Relaxed structures: F-43m BN(110) on I41/amd TiO2(112)

6 cells of BN(110) on 2 of TiO2(112), with [1-10] along [1-10]; the film is strained by +4.8% and +0.8% in the plane and −0.2% along its normal. The learned potential PET-MAD placed the film on the substrate, for up to three pairs of terminations. DFT then relaxed up to 6 Å on each side of the interface, with the rest of the substrate held and the rest of the film rigid, and the same atoms of each slab alone.

The strained slab of F-43m BN(110) alone (66 B and 66 N atoms), relaxed in r2SCAN+rVV10:
132
Lattice="5.3533 0 0 0 10.9188 0 0 0 25.92" pbc="T T F"
N 0.29 2.997 6.625
N 2.966 3.001 6.625
N 0.29 6.636 6.627
N 2.967 6.639 6.625
N 0.29 10.276 6.628
N 2.966 10.28 6.626
B 1.629 2.353 6.827
B 4.304 2.353 6.824
B 1.629 5.993 6.825
B 4.305 5.993 6.828
B 1.629 9.631 6.827
B 4.304 9.633 6.827
B 0.29 0.346 7.819
B 2.967 0.351 7.816
N 1.626 1.231 7.841
N 4.307 1.231 7.837
B 0.29 3.986 7.817
B 2.966 3.99 7.817
N 1.627 4.87 7.838
N 4.307 4.87 7.842
B 0.289 7.624 7.819
B 2.968 7.63 7.815
N 1.626 8.508 7.84
N 4.307 8.511 7.842
N 2.965 6.717 9.149
N 2.964 10.357 9.15
B 1.629 2.167 9.165
B 4.303 2.164 9.162
N 0.288 3.073 9.152
N 2.967 3.077 9.151
B 1.629 5.804 9.163
B 4.303 5.807 9.165
N 0.29 6.712 9.153
B 1.629 9.444 9.163
B 4.303 9.447 9.165
N 0.29 10.352 9.153
B 0.289 0.336 10.417
B 2.966 0.336 10.417
N 1.627 1.245 10.417
N 4.304 1.245 10.417
B 0.289 3.975 10.417
B 2.966 3.975 10.417
N 1.627 4.885 10.417
N 4.304 4.885 10.417
B 0.289 7.615 10.417
B 2.966 7.615 10.417
N 1.627 8.525 10.417
N 4.304 8.525 10.417
B 1.627 2.155 11.691
B 4.304 2.155 11.691
N 0.289 3.065 11.691
N 2.966 3.065 11.691
B 1.627 5.795 11.691
B 4.304 5.795 11.691
N 0.289 6.705 11.691
N 2.966 6.705 11.691
B 1.627 9.434 11.691
B 4.304 9.434 11.691
N 0.289 10.344 11.691
N 2.966 10.344 11.691
B 0.289 0.336 12.966
B 2.966 0.336 12.966
N 1.627 1.245 12.966
N 4.304 1.245 12.966
B 0.289 3.975 12.966
B 2.966 3.975 12.966
N 1.627 4.885 12.966
N 4.304 4.885 12.966
B 0.289 7.615 12.966
B 2.966 7.615 12.966
N 1.627 8.525 12.966
N 4.304 8.525 12.966
B 1.627 2.155 14.24
B 4.304 2.155 14.24
N 0.289 3.065 14.24
N 2.966 3.065 14.24
B 1.627 5.795 14.24
B 4.304 5.795 14.24
N 0.289 6.705 14.24
N 2.966 6.705 14.24
B 1.627 9.434 14.24
B 4.304 9.434 14.24
N 0.289 10.344 14.24
N 2.966 10.344 14.24
B 0.289 0.336 15.514
B 2.966 0.336 15.514
N 1.627 1.245 15.514
N 4.304 1.245 15.514
B 0.289 3.975 15.514
B 2.966 3.975 15.514
N 1.627 4.885 15.514
N 4.304 4.885 15.514
B 0.289 7.615 15.514
B 2.966 7.615 15.514
N 1.627 8.525 15.514
N 4.304 8.525 15.514
B 1.628 2.16 16.764
B 4.304 2.16 16.764
N 0.288 3.067 16.778
N 2.965 3.067 16.778
B 1.628 5.799 16.764
B 4.304 5.799 16.764
N 0.288 6.707 16.778
N 2.965 6.707 16.778
B 1.628 9.439 16.764
B 4.304 9.439 16.764
N 0.288 10.346 16.778
N 2.965 10.346 16.778
B 0.289 0.337 18.106
B 2.965 0.337 18.106
N 1.627 1.22 18.093
N 4.303 1.22 18.093
B 0.289 3.977 18.106
B 2.965 3.977 18.106
N 1.627 4.86 18.093
N 4.303 4.86 18.093
B 0.289 7.616 18.106
B 2.965 7.616 18.106
N 1.627 8.499 18.093
N 4.303 8.499 18.093
B 1.627 2.351 19.097
B 4.304 2.351 19.097
B 1.627 5.991 19.097
B 4.304 5.991 19.097
B 1.627 9.631 19.097
B 4.304 9.631 19.097
N 0.289 2.988 19.302
N 2.966 2.988 19.302
N 0.289 6.627 19.302
N 2.966 6.627 19.302
N 0.289 10.267 19.302
N 2.966 10.267 19.302
